Relaxed surfaces of CdGa4SAs4 (Cm)

Miller indices refer to the conventional cell with roughly a = 13.4 Å, b = 4.0 Å, c = 9.9 Å, beta = 119.5°. A slab's termination, or an adsorbate's site, needn't be the most stable one. Unless it was free, the lattice is the bulk crystal's, which may come from another functional.

A (30-2) slab (24 As, 6 Cd, 24 Ga and 6 S atoms), relaxed in r2SCAN with the first 20 atoms held:
60
Lattice="4.0123 0 0 0 28.7477 0 0 0 24.6333" pbc="T T F"
As 0 21.466 11.216
Cd 2.006 2.88 11.307
S 0 4.55 11.31
Ga 2.006 20.064 11.302
Ga 2.006 25.932 11.326
Ga 2.006 8.588 11.404
As 0 9.968 11.393
Ga 2.006 14.365 11.351
As 0 15.774 11.394
As 0 27.333 11.366
As 2.006 12.84 13.229
Ga 0 11.438 13.315
Ga 0 17.306 13.339
Cd 0 23.002 13.32
S 2.006 24.672 13.323
As 2.006 1.342 13.406
Ga 0 5.739 13.364
As 2.006 7.147 13.407
As 2.006 18.707 13.379
Ga 0 28.709 13.417
As 0 10.054 6.82
As 0 27.319 7.09
As 0 4.446 7.24
As 0 15.924 7.162
S 0 21.967 7.209
Ga 2.006 8.973 7.635
Cd 2.006 20.554 7.728
Ga 2.006 3.226 7.826
Ga 2.006 26.17 7.78
Ga 2.006 14.794 7.851
Cd 0 11.315 9.136
As 2.006 1.288 9.201
Ga 0 28.634 9.203
Ga 0 5.822 9.262
Ga 0 17.172 9.326
Ga 0 22.971 9.284
As 2.006 7.219 9.359
S 2.006 13.082 9.358
As 2.006 18.57 9.356
As 2.006 24.375 9.423
As 0 4.175 15.262
S 0 15.939 15.269
Ga 2.006 2.755 15.408
Ga 2.006 8.676 15.4
As 0 10.091 15.377
As 0 21.418 15.441
Ga 2.006 25.873 15.429
As 0 27.26 15.391
Cd 2.006 14.183 15.487
Ga 2.006 20.025 15.503
Cd 0 6.165 16.884
Ga 0 17.588 16.85
Ga 0 23.312 16.872
Ga 0 0.387 16.951
Ga 0 11.864 17.071
S 2.006 7.562 17.419
As 2.006 24.523 17.467
As 2.006 1.568 17.606
As 2.006 18.682 17.604
As 2.006 12.981 17.831

A (010) slab (24 As, 6 Cd, 24 Ga and 6 S atoms), relaxed in r2SCAN:
60
Lattice="9.899 0 0 3.4109 11.6923 0 0 0 24.4107" pbc="T T F"
As 2.698 0.091 6.887
As 9.026 2.644 6.912
As 2.653 7.055 6.954
As 9.264 9.378 6.989
S 5.577 4.447 7.099
Cd 0.179 0.318 7.505
Ga 6.922 9.668 7.631
Ga 6.796 2.555 7.688
Ga 3.406 4.889 7.715
Ga 10.225 7.259 7.678
Ga 3.305 1.003 9.064
Ga 9.828 3.455 9.092
Cd 6.584 5.81 9.083
Ga 3.314 8.138 9.084
Ga 9.951 10.387 9.113
As 2.422 3.324 9.235
As 5.745 8.254 9.209
S 12.307 10.323 9.161
As 5.772 1.061 9.265
As 9.173 5.789 9.252
As 2.562 6.951 11.136
As 9.001 2.405 11.172
S 5.605 4.426 11.155
Ga 3.239 4.556 11.226
Ga 6.649 9.344 11.24
As 9.139 9.263 11.169
As 5.933 11.658 11.154
Ga 6.583 2.254 11.264
Ga 9.989 6.94 11.264
Cd 13.224 11.614 11.254
Ga 3.334 1.094 13.147
Ga 3.339 8.101 13.146
As 2.484 3.416 13.242
Ga 9.893 3.498 13.17
Cd 6.569 5.768 13.157
As 5.757 8.251 13.239
Ga 9.894 10.402 13.184
As 5.806 1.105 13.275
As 9.178 5.812 13.257
S 12.26 10.272 13.256
As 2.528 6.907 15.145
As 8.989 2.408 15.201
S 5.652 4.477 15.25
As 9.077 9.17 15.176
As 5.929 11.635 15.159
Ga 6.558 2.292 15.326
Ga 3.296 4.541 15.298
Ga 9.96 6.849 15.347
Ga 6.584 9.301 15.318
Cd 13.239 11.656 15.327
Ga 3.57 1.413 16.732
Ga 3.552 8.402 16.722
Ga 10.061 10.735 16.696
Ga 10.166 3.822 16.779
Cd 6.833 6.164 16.906
S 12.232 10.293 17.312
As 2.609 3.532 17.422
As 5.897 1.209 17.456
As 9.352 5.937 17.524
As 5.782 8.49 17.498

A (11-4) slab (24 As, 6 Cd, 24 Ga and 6 S atoms), relaxed in r2SCAN with the first 20 atoms held:
60
Lattice="6.9804 0 0 2.2325 16.4526 0 0 0 24.7642" pbc="T T F"
S 6.998 7.307 11.234
As 4.669 0.851 11.413
Ga 4.635 3.297 11.367
Ga 2.283 6.627 11.428
Cd 6.886 9.909 11.396
As 4.434 10.789 11.421
Ga 4.509 13.237 11.439
Ga 0.029 0.063 11.474
As 2.323 4.176 11.47
As 2.242 14.08 11.509
S 5.845 4.038 13.255
Ga 3.482 0.029 13.389
Ga 1.13 3.359 13.449
Cd 5.732 6.641 13.418
As 3.281 7.521 13.442
As 5.748 14.035 13.435
As 1.17 0.908 13.492
Ga 3.356 9.969 13.46
As 8.069 10.812 13.531
Ga 8.088 13.247 13.496
As 4.277 0.755 7.089
S 2.373 13.829 7.097
As 2.148 4.07 7.23
As 6.868 7.322 7.196
As 4.514 10.636 7.223
Cd 8.867 16.318 7.663
Ga 4.265 3.034 7.801
Ga 2.013 6.37 7.895
Ga 6.617 9.615 7.875
Ga 4.29 12.973 7.855
S 8.174 10.619 9.224
Ga 3.464 0.119 9.321
Ga 5.813 6.559 9.289
Ga 3.477 9.926 9.346
Cd 8.116 13.242 9.273
Ga 1.196 3.323 9.402
As 5.816 4.112 9.382
As 5.664 14.101 9.434
As 1.171 0.893 9.495
As 3.508 7.465 9.452
S 4.71 0.804 15.278
As 2.165 4.26 15.448
Ga 4.585 13.202 15.436
Ga 2.236 6.718 15.55
As 6.943 7.556 15.533
As 4.599 10.765 15.454
As 2.297 14.142 15.494
Ga 7.001 0.172 15.558
Cd 4.652 3.42 15.592
Ga 6.943 9.991 15.571
Ga 3.086 9.721 17.039
Ga 7.839 12.925 16.975
Cd 5.275 16.419 17.028
Ga 0.677 3.274 17.08
Ga 5.45 6.5 17.087
S 5.781 13.889 17.339
As 0.765 0.932 17.74
As 3.284 7.411 17.687
As 7.943 10.681 17.757
As 5.649 4.245 17.901

A (001) slab (8 As, 2 Cd, 8 Ga and 2 S atoms), relaxed in r2SCAN with the first 8 atoms held:
20
Lattice="4.0123 0 0 -2.0061 6.6859 0 0 0 30.1842" pbc="T T F"
Ga 2.006 4.237 12.343
As 2.006 1.823 12.893
Ga 0 1.18 14.146
S 2.006 5.5 14.339
Cd 0 4.781 15.846
As 0 2.222 16.33
Ga 2.006 1.698 17.633
As 0 6.017 18.136
As 2.006 3.719 7.318
Cd 2.006 6.141 7.85
Ga 0 3.587 8.767
As 0 1.276 9.581
Ga 2.006 0.573 10.781
As 0 4.808 11.047
Ga 2.006 5.403 19.368
As 2.006 2.964 19.766
Ga 0 2.463 21.087
As 2.006 6.673 21.575
Ga 0 5.56 22.32
S 0 3.53 23.097
